Relaxed structures from a DFT study of the intrinsic stacking fault on (111) in a random zinc-blende Ga0.75In0.25Sb alloy

They can include metastable forms and reference structures, such as a clean host or a free molecule. Learned potentials proposed many of the starting structures, and made any amorphous part.

The alloy (54 Ga, 18 In and 72 Sb atoms), relaxed in r2SCAN:
144
Lattice="13.2348 -7.6411 0 0 15.2823 0 2.2058 1.2735 21.6439" pbc="T T T"
Ga 8.761 -2.601 0.445
Ga 2.212 1.28 0.421
In 11.041 1.263 0.387
In 8.839 5.155 0.429
Ga 11.005 8.916 0.421
Ga 4.424 12.715 0.394
Ga 0.044 12.796 0.396
In 13.253 -2.59 0.47
Ga 6.534 1.202 0.479
Ga 4.401 5.087 0.485
Ga 6.627 8.945 0.462
Ga 2.315 8.964 0.478
Sb 8.821 -2.584 3.126
Sb 6.479 1.179 3.143
Sb 2.177 1.406 3.09
Sb 4.429 5.109 3.148
Sb 13.104 5.155 3.056
Sb 2.338 8.874 3.129
Sb 6.665 8.921 3.139
Sb 11.006 8.95 3.105
Sb 4.49 12.632 3.062
Sb 11.012 1.14 3.172
Sb 8.822 5.23 3.231
Sb 13.237 -2.523 3.284
Ga 13.185 -5.076 3.988
Ga 6.612 -1.357 4.004
Ga 4.378 2.59 4.005
Ga 4.485 10.147 4.04
Ga 8.828 10.189 4.048
In 2.218 14.014 4.007
Ga 10.982 -1.331 4.085
In 8.774 2.544 4.073
In 13.261 2.528 4.077
Ga 2.254 6.37 4.056
Ga 6.598 6.417 4.051
Ga 11.012 6.46 4.088
Sb 13.095 -5.157 6.643
Sb 6.589 -1.408 6.687
Sb 4.412 2.686 6.679
Sb 6.656 6.406 6.742
Sb 2.3 6.451 6.732
Sb 4.445 10.141 6.741
Sb 8.806 10.175 6.746
Sb 10.884 -1.207 6.763
Sb 11.056 6.382 6.788
Sb 2.229 13.846 6.828
Sb 13.263 2.503 6.896
Sb 8.942 2.625 6.873
In 13.217 -2.531 7.65
In 2.174 1.262 7.63
Ga 4.461 5.183 7.631
Ga 8.777 -2.585 7.662
In 6.631 1.245 7.659
Ga 11.051 1.279 7.749
Ga 13.221 5.046 7.675
Ga 8.838 5.15 7.658
Ga 2.267 8.93 7.699
Ga 6.632 8.914 7.668
Ga 10.976 8.917 7.653
Ga 4.446 12.629 7.653
Sb 8.708 5.049 10.331
Sb 13.217 4.968 10.325
Sb 4.422 5.221 10.316
Sb 11.008 9.059 10.336
Sb 4.527 12.643 10.33
Sb 8.824 -2.554 10.359
Sb 11.038 1.245 10.437
Sb 2.068 1.356 10.43
Sb 2.257 8.903 10.389
Sb 6.649 8.914 10.373
Sb 13.248 -2.509 10.48
Sb 6.673 1.173 10.47
Ga 13.275 2.484 11.241
Ga 13.169 -5.022 11.348
Ga 6.639 -1.346 11.29
Ga 11.007 -1.299 11.255
Ga 8.82 2.533 11.251
In 4.406 2.595 11.335
Ga 2.231 6.384 11.278
Ga 6.613 6.395 11.27
In 10.995 6.398 11.274
Ga 4.457 10.15 11.295
Ga 8.801 10.224 11.272
In 2.232 13.977 11.294
Sb 6.459 -1.355 13.945
Sb 10.998 -1.385 13.898
Sb 8.726 2.619 13.907
Sb 13.366 2.604 13.894
Sb 2.346 6.284 13.939
Sb 13.233 -5.069 14.02
Sb 6.661 6.369 13.953
Sb 4.434 10.161 13.981
Sb 8.794 10.213 13.958
Sb 4.382 2.532 14.136
Sb 11.053 6.529 14.072
Sb 2.189 14.041 14.103
Ga 4.473 7.609 14.811
Ga 11.004 -3.858 14.863
In 8.745 -0.023 14.874
In 13.27 -0.038 14.865
Ga 2.195 3.812 14.933
Ga 6.571 3.843 14.876
In 11.053 3.849 14.9
Ga 8.815 7.699 14.852
Ga 13.256 7.715 14.947
Ga 6.594 11.448 14.871
Ga 2.276 11.496 14.864
Ga 4.38 -0.011 14.953
Sb 10.992 -3.794 17.535
Sb 6.551 3.738 17.536
Sb 4.441 7.497 17.46
Sb 8.938 7.699 17.506
Sb 2.249 11.564 17.521
Sb 6.601 11.596 17.543
Sb 4.392 0.019 17.627
Sb 2.154 3.821 17.611
Sb 13.246 7.69 17.609
Sb 13.112 -0.085 17.681
Sb 8.777 0.009 17.689
Sb 11.162 3.724 17.703
Ga 4.402 5.022 18.439
Ga 13.299 5.142 18.438
In 2.223 8.906 18.438
Ga 11.062 8.988 18.434
Ga 13.176 -2.603 18.499
Ga 8.822 -2.535 18.489
Ga 2.203 1.297 18.497
Ga 6.573 1.255 18.521
In 8.831 5.069 18.508
In 6.63 8.943 18.479
Ga 4.411 12.79 18.496
Ga 10.974 1.213 18.562
Sb 4.515 5.037 21.116
Sb 13.356 5.18 21.084
Sb 11.006 9.053 21.101
Sb 8.791 -2.57 21.165
Sb 13.131 -2.589 21.163
Sb 6.571 1.241 21.196
Sb 10.908 1.195 21.207
Sb 2.207 1.324 21.177
Sb 2.391 8.964 21.22
Sb 4.436 12.75 21.186
Sb 8.743 5.018 21.312
Sb 6.667 8.903 21.29

The alloy (54 Ga, 18 In and 72 Sb atoms), relaxed in r2SCAN:
144
Lattice="13.2348 -7.6411 0 0 15.2823 0 -2.2058 1.2735 21.6456" pbc="T T T"
Ga 6.53 1.207 0.443
Ga 2.209 1.284 0.429
In 11.032 1.273 0.393
In 0.019 5.051 0.437
In 8.826 5.149 0.44
Ga 11.018 8.919 0.447
Ga 4.424 12.717 0.395
Ga 0.048 12.791 0.37
Ga 8.751 -2.584 0.464
Ga 4.393 5.084 0.499
Ga 6.607 8.936 0.453
Ga 2.31 8.959 0.48
Sb -0.12 12.786 3.021
Sb 11.034 -6.33 3.137
Sb 6.482 1.186 3.098
Sb 2.188 1.415 3.103
Sb 2.339 8.869 3.135
Sb 6.641 8.908 3.123
Sb 4.496 12.643 3.065
Sb 8.814 -2.554 3.151
Sb 11.012 1.151 3.179
Sb 0.021 5.119 3.242
Sb 4.425 5.101 3.17
Sb 8.807 5.212 3.245
In 2.211 -1.267 3.986
Ga 6.591 -1.31 4.033
Ga -0.015 2.596 4.032
Ga 4.406 2.574 4.02
Ga 4.476 10.161 4.042
Ga 8.807 10.188 3.97
Ga 11.025 -1.329 4.063
In 8.754 2.521 4.094
Ga 2.246 6.365 4.072
Ga 6.588 6.413 4.079
Ga 11.021 6.426 4.051
In 0.032 10.176 4.076
Sb 8.685 10.141 6.629
Sb 6.481 -1.207 6.726
Sb 11.107 -1.212 6.736
Sb 4.532 2.619 6.703
Sb 0.006 2.667 6.701
Sb 11.064 6.215 6.729
Sb 4.396 10.182 6.743
Sb 2.256 6.407 6.757
Sb 6.618 6.38 6.78
Sb 2.178 13.868 6.804
Sb 8.832 2.489 6.906
Sb 0.026 10.143 6.896
Ga 4.423 5.113 7.634
Ga 8.816 5.055 7.619
Ga 0.05 5.174 7.624
Ga 6.565 8.921 7.637
In 10.985 8.892 7.618
In 8.793 -2.53 7.666
In 2.254 1.265 7.657
Ga 6.605 1.281 7.713
Ga 11.063 1.262 7.729
Ga 2.243 8.909 7.708
Ga 0.005 12.654 7.709
Ga 4.393 12.695 7.676
Sb 4.299 5.024 10.312
Sb 8.819 4.975 10.283
Sb 0.009 5.226 10.312
Sb 6.599 9.054 10.325
Sb 10.89 -6.286 10.419
Sb 6.607 1.247 10.411
Sb 11.064 1.25 10.411
Sb 2.25 8.909 10.402
Sb 0.095 12.661 10.372
Sb 4.424 12.724 10.369
Sb 8.827 -2.511 10.492
Sb 2.277 1.191 10.469
Ga 8.846 2.493 11.221
In 6.588 6.387 11.245
Ga 8.755 -5.028 11.345
Ga 6.593 -1.29 11.264
Ga 11.05 -1.267 11.289
Ga 4.415 2.532 11.273
In -0.005 2.598 11.323
In 11.034 6.348 11.319
Ga 2.21 6.381 11.269
Ga 0.04 10.148 11.297
Ga 4.403 10.222 11.285
Ga 2.234 13.947 11.281
Sb 6.59 -1.379 13.906
Sb 11.17 -1.361 13.945
Sb 4.32 2.618 13.921
Sb 8.946 2.61 13.88
Sb 2.051 13.932 13.94
Sb 8.823 -5.07 14.02
Sb 2.255 6.363 13.953
Sb 0.022 10.16 13.983
Sb 4.39 10.214 13.966
Sb -0.032 2.531 14.128
Sb 11.002 6.404 14.12
Sb 6.643 6.528 14.051
Ga 0.066 7.606 14.807
Ga 4.411 7.697 14.85
Ga 11.019 -3.832 14.938
In 4.334 -0.024 14.883
In 8.864 -0.031 14.863
Ga 2.158 3.839 14.873
In 6.645 3.856 14.903
Ga 11.095 3.852 14.86
Ga 6.598 11.428 14.869
Ga 2.186 11.451 14.867
Ga -0.03 15.272 14.949
Ga 8.835 7.718 14.954
Sb 6.587 -3.794 17.543
Sb 2.144 3.734 17.531
Sb 11.074 3.923 17.519
Sb 0.034 7.493 17.456
Sb 4.539 7.703 17.505
Sb 2.199 11.595 17.541
Sb 10.98 -3.82 17.616
Sb -0.016 0.017 17.623
Sb 8.835 7.692 17.616
Sb 8.711 -0.085 17.68
Sb 4.37 0.009 17.696
Sb 6.754 3.727 17.704
In 11.052 1.268 18.439
Ga -0.003 5.019 18.435
Ga 8.888 5.142 18.439
Ga 11.03 -6.344 18.497
Ga 8.765 -2.602 18.509
Ga 4.415 -2.535 18.497
Ga 2.161 1.253 18.519
In 4.418 5.074 18.501
In 2.221 8.938 18.471
Ga 6.656 8.991 18.455
Ga 0.006 12.786 18.489
Ga 6.571 1.214 18.555
Sb 0.106 5.034 21.11
Sb 8.935 5.185 21.084
Sb 6.596 9.055 21.126
Sb 11.031 -6.316 21.178
Sb 8.705 -2.588 21.176
Sb 2.15 1.241 21.192
Sb 6.496 1.2 21.198
Sb -2.033 8.972 21.221
Sb 0.027 12.745 21.18
Sb 4.379 12.712 21.174
Sb 4.32 5.025 21.303
Sb 2.241 8.893 21.283

The alloy (54 Ga, 18 In and 72 Sb atoms), relaxed in r2SCAN:
144
Lattice="13.2348 -7.6411 0 0 15.2823 0 0 -2.5471 21.6433" pbc="T T T"
Ga 11.016 -6.353 0.446
Ga 4.426 -2.568 0.427
Ga 8.759 -2.599 0.44
Ga 2.21 1.289 0.396
In 11.025 1.259 0.425
In 0.017 5.042 0.447
In 8.82 5.137 0.403
Ga 0.052 12.788 0.397
Ga 6.527 1.206 0.46
Ga 4.394 5.075 0.496
Ga 2.31 8.943 0.476
Ga 6.627 8.933 0.458
Sb 11.025 -6.302 3.138
Sb 4.503 -2.635 3.104
Sb 8.829 -2.574 3.119
Sb 6.48 1.194 3.12
Sb 2.188 1.432 3.059
Sb 13.117 5.155 3.054
Sb 2.335 8.846 3.125
Sb 6.667 8.907 3.13
Sb 10.991 1.131 3.217
Sb 4.421 5.089 3.167
Sb 8.789 5.207 3.199
Sb 0.013 5.106 3.257
Ga 8.81 -5.077 4.041
Ga 6.646 -1.315 4.014
In 2.218 -1.22 3.987
Ga 0 2.58 4.043
Ga 4.384 2.569 4.038
Ga 10.979 6.452 3.988
Ga 4.481 10.13 4.008
Ga 11.01 -1.363 4.091
In 8.748 2.544 4.122
Ga 2.243 6.34 4.08
Ga 6.583 6.405 4.059
In 0.031 10.159 4.061
Sb 10.904 6.332 6.644
Sb 8.698 -5.021 6.73
Sb 6.747 -1.198 6.698
Sb 0.095 2.603 6.721
Sb 4.455 2.577 6.733
Sb 4.393 10.067 6.688
Sb 11.038 -1.33 6.776
Sb 2.218 -1.126 6.803
Sb 2.234 6.325 6.769
Sb 6.585 6.371 6.755
Sb 8.824 2.558 6.939
Sb 0.027 10.043 6.872
In 4.477 -2.565 7.649
In 11.012 -6.34 7.671
Ga 8.834 -2.529 7.687
Ga 11.022 1.194 7.666
Ga 6.606 1.284 7.665
Ga 2.264 1.383 7.664
Ga 0.033 5.098 7.657
Ga 4.426 5.087 7.674
Ga 8.771 5.132 7.663
In 13.192 5.097 7.675
Ga 2.25 8.819 7.666
Ga 6.582 8.895 7.651
Sb 11.021 1.123 10.318
Sb 6.481 1.194 10.336
Sb 2.212 1.415 10.339
Sb 8.802 5.248 10.346
Sb 2.331 8.826 10.339
Sb 6.626 8.914 10.35
Sb 8.827 -2.566 10.392
Sb 0.038 5.084 10.359
Sb 4.445 5.086 10.377
Sb 11.039 -6.325 10.495
Sb 4.49 -2.646 10.462
Sb 13.084 5.175 10.466
Ga 8.799 -5.103 11.245
Ga 11.063 -1.35 11.238
In 8.785 2.563 11.236
Ga 6.624 -1.302 11.274
In 2.21 -1.229 11.319
Ga 0.018 2.577 11.284
Ga 4.408 2.571 11.286
Ga 2.244 6.324 11.281
Ga 6.593 6.41 11.272
In 0.024 10.146 11.299
Ga 4.444 10.12 11.289
Ga 10.954 6.447 11.373
Sb 8.791 -5.197 13.891
Sb 6.529 -1.208 13.922
Sb 11.158 -1.223 13.892
Sb 0.138 2.469 13.943
Sb 4.255 10.11 13.945
Sb 4.459 2.55 13.964
Sb 8.847 2.708 14.045
Sb 2.224 6.339 13.971
Sb 6.586 6.397 13.956
Sb 11.023 6.396 14.038
Sb 2.179 -1.292 14.124
Sb 13.215 2.576 14.107
Ga 2.267 3.794 14.811
Ga 6.619 3.883 14.848
Ga 13.23 -7.649 14.929
In 11.062 -3.859 14.87
In 6.54 -3.848 14.885
Ga 4.366 0.019 14.87
In 8.854 0.036 14.899
Ga 11.045 3.89 14.947
Ga 4.384 7.628 14.867
Ga 8.792 7.614 14.864
Ga 0.069 7.671 14.864
Ga 2.173 11.452 14.952
Sb 4.345 -0.085 17.526
Sb 2.234 3.686 17.459
Sb 6.744 3.889 17.503
Sb 0.047 7.746 17.524
Sb 8.784 7.675 17.537
Sb 4.397 7.776 17.542
Sb 13.187 -7.638 17.606
Sb 11.041 3.868 17.61
Sb 2.187 11.482 17.628
Sb 10.908 -3.901 17.683
Sb 6.574 -3.81 17.698
Sb 8.961 -0.09 17.702
Ga 2.2 1.208 18.423
Ga 11.097 1.319 18.449
In 0.013 5.09 18.446
Ga 8.866 5.175 18.444
Ga 10.972 -6.422 18.491
Ga 4.367 -2.567 18.521
In 6.621 1.254 18.486
In 4.43 5.12 18.477
Ga 13.231 5.119 18.497
Ga 6.613 8.929 18.499
Ga 2.211 8.969 18.503
Ga 8.771 -2.601 18.56
Sb 2.31 1.219 21.094
Sb 11.151 1.348 21.096
Sb 8.812 5.231 21.114
Sb 10.919 -6.412 21.153
Sb 4.36 -2.588 21.196
Sb 8.698 -2.625 21.204
Sb 0.166 5.142 21.229
Sb 13.233 5.14 21.18
Sb 2.237 8.919 21.197
Sb 6.58 8.886 21.176
Sb 6.519 1.192 21.286
Sb 4.46 5.067 21.289

The alloy (54 Ga, 18 In and 72 Sb atoms), relaxed in r2SCAN:
144
Lattice="13.2348 -7.6411 0 0 15.2823 0 -2.2058 1.2735 21.6454" pbc="T T T"
Ga 8.768 -2.598 0.446
Ga 2.217 1.28 0.412
In 11.035 1.275 0.395
In 8.822 5.143 0.429
Ga 4.441 12.712 0.395
Ga 0.041 12.793 0.378
Ga 11.021 -6.363 0.458
Ga 6.528 1.198 0.475
In 0.018 5.05 0.455
Ga 4.389 5.083 0.5
Ga 6.615 8.933 0.467
Ga 2.314 8.96 0.49
Sb -0.137 12.8 3.031
Sb 8.837 -2.571 3.127
Sb 6.475 1.18 3.138
Sb 2.189 1.412 3.08
Sb 2.335 8.877 3.143
Sb 6.642 8.909 3.141
Sb 4.521 12.645 3.065
Sb 11.03 -6.326 3.152
Sb 11.006 1.169 3.181
Sb 4.405 5.105 3.169
Sb 8.784 5.217 3.23
Sb 0.005 5.12 3.265
In 2.224 -1.272 3.945
Ga 6.645 -1.337 4.03
Ga -0.002 2.584 4.029
Ga 4.383 2.582 4.023
Ga 4.477 10.166 4.043
Ga 8.811 10.187 4
Ga 11.01 -1.309 4.065
In 8.748 2.539 4.094
Ga 2.229 6.371 4.074
Ga 6.569 6.406 4.079
Ga 10.984 6.433 4.05
In 0.032 10.189 4.073
Sb 6.745 -1.357 6.708
Sb 11.039 -1.138 6.724
Sb 0.127 2.601 6.679
Sb 4.43 2.646 6.692
Sb 10.918 6.297 6.714
Sb 2.206 6.436 6.743
Sb 8.736 10.122 6.656
Sb 4.414 10.181 6.727
Sb 2.243 13.841 6.74
Sb 6.563 6.369 6.765
Sb 8.787 2.53 6.894
Sb 0.004 10.199 6.881
In 11.01 -3.801 7.615
Ga 2.265 3.909 7.598
Ga 8.768 7.631 7.567
Ga 4.392 7.675 7.637
Ga 6.61 11.414 7.628
In 0.001 15.243 7.623
In 4.459 -0.008 7.67
Ga 8.837 -0.012 7.693
Ga 6.605 3.843 7.665
Ga 11.005 3.79 7.681
Ga 0.011 7.662 7.68
Ga 2.232 11.387 7.707
Sb 8.836 7.788 10.241
Sb 6.632 3.718 10.345
Sb 2.32 3.906 10.288
Sb 4.303 7.739 10.318
Sb 6.576 11.459 10.332
Sb 10.929 -3.765 10.429
Sb 8.816 -0.055 10.382
Sb 0.128 -0.049 10.414
Sb 11.042 3.703 10.35
Sb -0.008 7.604 10.378
Sb 2.203 11.448 10.391
Sb 4.421 -0.014 10.497
Ga 6.621 -1.314 11.245
Ga 8.845 2.479 11.213
In 6.606 6.402 11.241
Ga 8.763 -5.039 11.284
Ga 11.025 -1.264 11.281
In 0.036 2.596 11.317
Ga 4.413 2.552 11.251
Ga 2.214 6.392 11.257
In 11.02 6.361 11.303
Ga 0.021 10.139 11.275
Ga 4.391 10.223 11.276
Ga 2.241 13.954 11.307
Sb 6.616 -1.404 13.903
Sb 4.301 2.615 13.916
Sb 8.939 2.6 13.887
Sb 8.827 -5.08 13.986
Sb 11.158 -1.353 13.952
Sb 2.254 6.368 13.957
Sb 0.011 10.161 13.979
Sb 4.386 10.21 13.972
Sb 2.047 13.93 13.969
Sb -0.02 2.526 14.132
Sb 10.991 6.411 14.118
Sb 6.641 6.532 14.058
Ga 0.06 7.609 14.811
Ga 11.017 -3.836 14.917
In 4.353 -0.035 14.874
In 8.86 -0.031 14.895
Ga 2.156 3.846 14.889
In 6.631 3.853 14.898
Ga 11.085 3.856 14.86
Ga 4.408 7.696 14.864
Ga 2.178 11.443 14.877
Ga 6.606 11.409 14.868
Ga 8.829 7.722 14.96
Ga -0.038 15.272 14.963
Sb 6.59 -3.8 17.54
Sb 2.14 3.737 17.542
Sb 11.071 3.927 17.521
Sb 0.03 7.496 17.46
Sb 4.536 7.701 17.519
Sb 2.192 11.591 17.549
Sb 10.979 -3.824 17.6
Sb -0.021 0.019 17.635
Sb 8.831 7.697 17.618
Sb 8.706 -0.082 17.706
Sb 4.376 0.006 17.691
Sb 6.747 3.726 17.701
In 11.052 1.272 18.448
Ga -0.012 5.021 18.434
Ga 8.883 5.144 18.434
Ga 11.026 -6.342 18.502
Ga 8.771 -2.609 18.502
Ga 4.418 -2.54 18.489
Ga 2.166 1.249 18.516
In 4.416 5.069 18.513
In 2.219 8.936 18.482
Ga 6.655 8.991 18.464
Ga 0.003 12.787 18.501
Ga 6.565 1.218 18.57
Sb 0.102 5.035 21.109
Sb 8.935 5.183 21.078
Sb 6.602 9.053 21.134
Sb 11.032 -6.317 21.181
Sb 8.721 -2.598 21.167
Sb 2.162 1.233 21.19
Sb 6.497 1.198 21.213
Sb -2.026 8.969 21.231
Sb 0.031 12.746 21.194
Sb 4.39 12.702 21.167
Sb 4.316 5.012 21.315
Sb 2.247 8.893 21.293

The alloy (54 Ga, 18 In and 72 Sb atoms), relaxed in r2SCAN:
144
Lattice="13.2348 -7.6411 0 0 15.2823 0 0 -2.5471 21.6433" pbc="T T T"
Ga 11.021 -6.356 0.449
Ga 4.433 -2.567 0.411
Ga 2.215 1.283 0.406
In 11.024 1.28 0.41
In 8.819 5.143 0.42
Ga 0.043 12.795 0.384
Ga 8.766 -2.605 0.451
Ga 6.528 1.202 0.479
In 0.02 5.055 0.452
Ga 4.388 5.089 0.487
Ga 6.623 8.938 0.462
Ga 2.31 8.959 0.501
Sb 13.103 5.153 3.036
Sb 11.033 -6.32 3.141
Sb 4.51 -2.644 3.082
Sb 8.839 -2.593 3.132
Sb 6.477 1.177 3.143
Sb 2.191 1.407 3.072
Sb 6.66 8.907 3.133
Sb 10.995 1.158 3.197
Sb 4.413 5.104 3.153
Sb 8.79 5.203 3.22
Sb 2.336 8.865 3.156
Sb 0.014 5.114 3.264
Ga 8.82 -5.11 4.039
In 2.216 -1.263 3.972
Ga 6.647 -1.348 4.019
Ga 0.004 2.58 4.021
Ga 4.38 2.587 4.012
Ga 10.983 6.443 4.02
Ga 4.491 10.148 4.037
Ga 11.01 -1.329 4.063
In 8.743 2.535 4.124
Ga 2.242 6.355 4.084
Ga 6.579 6.406 4.054
In 0.024 10.18 4.078
Sb 8.749 -5.181 6.711
Sb 6.75 -1.37 6.689
Sb 11.038 -1.162 6.718
Sb 0.126 2.592 6.671
Sb 4.415 2.663 6.678
Sb 10.908 6.32 6.675
Sb 6.568 6.378 6.732
Sb 4.435 10.157 6.717
Sb 2.223 -1.414 6.771
Sb 2.22 6.41 6.758
Sb 8.771 2.541 6.932
Sb 13.224 2.557 6.885
Ga 6.613 -3.871 7.642
In 4.48 0.009 7.627
Ga 2.246 3.881 7.644
Ga 0.016 7.642 7.642
Ga 8.761 7.593 7.62
Ga 2.251 11.377 7.632
In 13.194 -7.668 7.663
In 11.034 -3.815 7.661
Ga 8.839 -0.025 7.674
Ga 10.996 3.841 7.654
Ga 6.572 3.878 7.655
Ga 4.41 7.65 7.656
Sb 6.622 -3.84 10.349
Sb 6.489 3.925 10.333
Sb 11.044 3.987 10.31
Sb 0.01 7.497 10.319
Sb 8.776 7.639 10.325
Sb 2.347 11.41 10.283
Sb 8.859 -0.129 10.352
Sb 4.542 0.095 10.438
Sb 2.201 3.796 10.355
Sb 4.391 7.637 10.352
Sb 13.13 -7.572 10.466
Sb 11.024 -3.869 10.488
Ga 8.794 -5.132 11.224
In 8.798 2.57 11.232
Ga 4.449 10.15 11.244
In 2.23 -1.259 11.311
Ga 6.645 -1.307 11.256
Ga 11.062 -1.334 11.258
Ga 0.016 2.568 11.31
Ga 4.408 2.603 11.303
Ga 2.225 6.322 11.264
Ga 6.581 6.418 11.262
Ga 10.961 6.445 11.318
In 0.026 10.168 11.259
Sb 8.801 -5.219 13.888
Sb 6.527 -1.231 13.919
Sb 11.158 -1.205 13.918
Sb 4.255 10.122 13.921
Sb 0.142 2.47 13.975
Sb 4.454 2.559 13.989
Sb 2.22 6.344 13.972
Sb 6.584 6.396 13.961
Sb 11.024 6.392 14.008
Sb 2.179 -1.313 14.127
Sb 13.214 2.592 14.086
Sb 8.839 2.707 14.053
Ga 2.265 3.803 14.84
Ga 13.228 -7.66 14.926
In 6.549 -3.869 14.89
In 11.058 -3.854 14.88
Ga 4.366 0.01 14.864
In 8.838 0.034 14.911
Ga 6.616 3.885 14.868
Ga 11.041 3.893 14.938
Ga 4.383 7.639 14.855
Ga 8.798 7.599 14.869
Ga 0.073 7.69 14.865
Ga 2.176 11.441 14.961
Sb 4.345 -0.088 17.524
Sb 2.233 3.688 17.482
Sb 6.743 3.887 17.52
Sb 8.791 7.667 17.54
Sb 0.048 7.754 17.524
Sb 4.397 7.783 17.533
Sb 13.188 -7.645 17.604
Sb 11.042 3.872 17.602
Sb 2.188 11.475 17.634
Sb 10.907 -3.902 17.695
Sb 6.577 -3.817 17.701
Sb 8.953 -0.092 17.712
Ga 2.199 1.202 18.428
Ga 11.091 1.325 18.435
Ga 10.976 -6.425 18.495
Ga 4.37 -2.568 18.518
In 6.615 1.251 18.504
In 0.012 5.1 18.453
In 4.429 5.133 18.48
Ga 13.233 5.117 18.495
Ga 8.868 5.172 18.454
Ga 6.618 8.923 18.496
Ga 2.212 8.967 18.51
Ga 8.769 -2.604 18.573
Sb 2.307 1.218 21.102
Sb 11.142 1.366 21.079
Sb 8.811 5.236 21.124
Sb 10.927 -6.411 21.159
Sb 4.365 -2.584 21.192
Sb 8.699 -2.625 21.218
Sb 0.169 5.158 21.237
Sb 2.236 8.926 21.202
Sb 6.588 8.887 21.172
Sb 0.001 12.788 21.176
Sb 6.517 1.194 21.305
Sb 4.453 5.085 21.292

The alloy (54 Ga, 18 In and 72 Sb atoms), relaxed in r2SCAN:
144
Lattice="13.2348 -7.6411 0 0 15.2823 0 2.2058 1.2735 21.6445" pbc="T T T"
Ga 8.769 -2.604 0.444
Ga 2.218 1.279 0.414
In 11.029 1.273 0.399
In 8.82 5.144 0.423
Ga 13.269 5.153 0.384
Ga 4.433 12.713 0.406
In 13.251 -2.587 0.453
Ga 6.526 1.199 0.48
Ga 4.386 5.085 0.495
Ga 6.615 8.938 0.456
Ga 11.016 8.916 0.453
Ga 2.31 8.963 0.499
Sb 13.096 5.16 3.039
Sb 8.85 -2.583 3.123
Sb 6.477 1.182 3.144
Sb 2.199 1.409 3.081
Sb 6.655 8.914 3.128
Sb 11.031 8.952 3.146
Sb 4.518 12.643 3.079
Sb 11.008 1.16 3.186
Sb 4.41 5.109 3.161
Sb 8.794 5.215 3.225
Sb 2.34 8.878 3.152
Sb 13.249 -2.514 3.263
Ga 13.234 -5.056 3.993
Ga 6.659 -1.345 4.009
Ga 4.385 2.594 4.033
Ga 6.576 6.412 4.048
Ga 4.49 10.156 4.046
Ga 8.819 10.181 4.017
In 2.217 14.011 3.967
Ga 11.012 -1.318 4.078
In 8.753 2.538 4.096
In 13.263 2.546 4.074
Ga 2.239 6.372 4.086
Ga 10.984 6.435 4.068
Sb 13.349 -5.041 6.632
Sb 6.761 -1.374 6.677
Sb 11.033 -1.153 6.741
Sb 4.421 2.669 6.704
Sb 10.907 6.303 6.739
Sb 6.566 6.378 6.724
Sb 8.741 10.112 6.682
Sb 4.43 10.158 6.732
Sb 2.211 6.434 6.76
Sb 2.219 13.84 6.765
Sb 8.782 2.531 6.897
Sb 13.227 2.555 6.88
In 11.024 -3.82 7.641
In 4.479 -0.012 7.586
Ga 2.22 3.899 7.598
Ga 6.611 3.878 7.646
Ga 8.743 7.619 7.605
In 13.218 7.633 7.64
Ga 6.614 11.413 7.637
Ga 8.826 -0.013 7.691
Ga 13.242 0.016 7.677
Ga 10.998 3.792 7.697
Ga 4.416 7.649 7.667
Ga 2.243 11.36 7.677
Sb 2.106 3.885 10.289
Sb 6.711 3.916 10.319
Sb 8.711 7.733 10.297
Sb 2.239 11.322 10.345
Sb 6.604 11.448 10.344
Sb 13.225 -0.052 10.371
Sb 4.554 -0.042 10.385
Sb 8.822 -0.036 10.381
Sb 11.063 3.722 10.37
Sb 4.41 7.622 10.366
Sb 13.249 7.797 10.431
Sb 10.987 -3.83 10.466
Ga 11.018 -1.292 11.244
Ga 8.824 2.528 11.204
Ga 13.273 2.473 11.223
Ga 2.208 6.366 11.234
Ga 13.217 -4.998 11.333
Ga 6.659 -1.331 11.278
In 4.414 2.603 11.295
Ga 6.623 6.406 11.261
In 10.985 6.396 11.291
Ga 4.445 10.142 11.282
Ga 8.771 10.211 11.286
In 2.24 13.978 11.313
Sb 6.468 -1.354 13.948
Sb 11.018 -1.374 13.902
Sb 8.711 2.603 13.88
Sb 13.361 2.604 13.894
Sb 2.336 6.278 13.918
Sb 13.26 -5.054 14.019
Sb 6.664 6.371 13.958
Sb 4.429 10.161 13.983
Sb 8.784 10.204 13.981
Sb 4.377 2.526 14.114
Sb 11.039 6.529 14.098
Sb 2.187 14.044 14.127
Ga 4.465 7.605 14.801
Ga 11.012 -3.856 14.852
In 8.755 -0.027 14.882
In 13.283 -0.032 14.887
Ga 2.209 3.819 14.944
Ga 6.566 3.837 14.861
In 11.036 3.837 14.894
Ga 8.807 7.698 14.889
Ga 13.251 7.724 14.949
Ga 6.589 11.449 14.883
Ga 2.272 11.494 14.872
Ga 4.386 -0.01 14.956
Sb 10.998 -3.795 17.53
Sb 6.552 3.733 17.523
Sb 4.435 7.496 17.453
Sb 8.938 7.704 17.537
Sb 2.25 11.566 17.529
Sb 4.396 0.022 17.631
Sb 2.165 3.823 17.616
Sb 13.247 7.698 17.611
Sb 6.6 11.6 17.553
Sb 13.121 -0.083 17.701
Sb 8.785 0.009 17.695
Sb 11.157 3.721 17.699
Ga 4.41 5.023 18.436
Ga 13.292 5.143 18.43
Ga 13.181 -2.609 18.498
Ga 8.827 -2.537 18.491
Ga 2.205 1.299 18.5
Ga 6.577 1.253 18.52
In 8.824 5.064 18.508
In 2.228 8.912 18.453
In 6.618 8.943 18.482
Ga 11.068 8.994 18.453
Ga 4.411 12.793 18.507
Ga 10.978 1.214 18.57
Sb 4.512 5.035 21.11
Sb 13.342 5.18 21.076
Sb 11.01 9.054 21.123
Sb 8.795 -2.575 21.168
Sb 13.131 -2.6 21.163
Sb 6.571 1.234 21.193
Sb 10.903 1.194 21.215
Sb 2.207 1.324 21.181
Sb 2.381 8.973 21.234
Sb 4.435 12.749 21.201
Sb 8.722 5.011 21.311
Sb 6.651 8.898 21.293
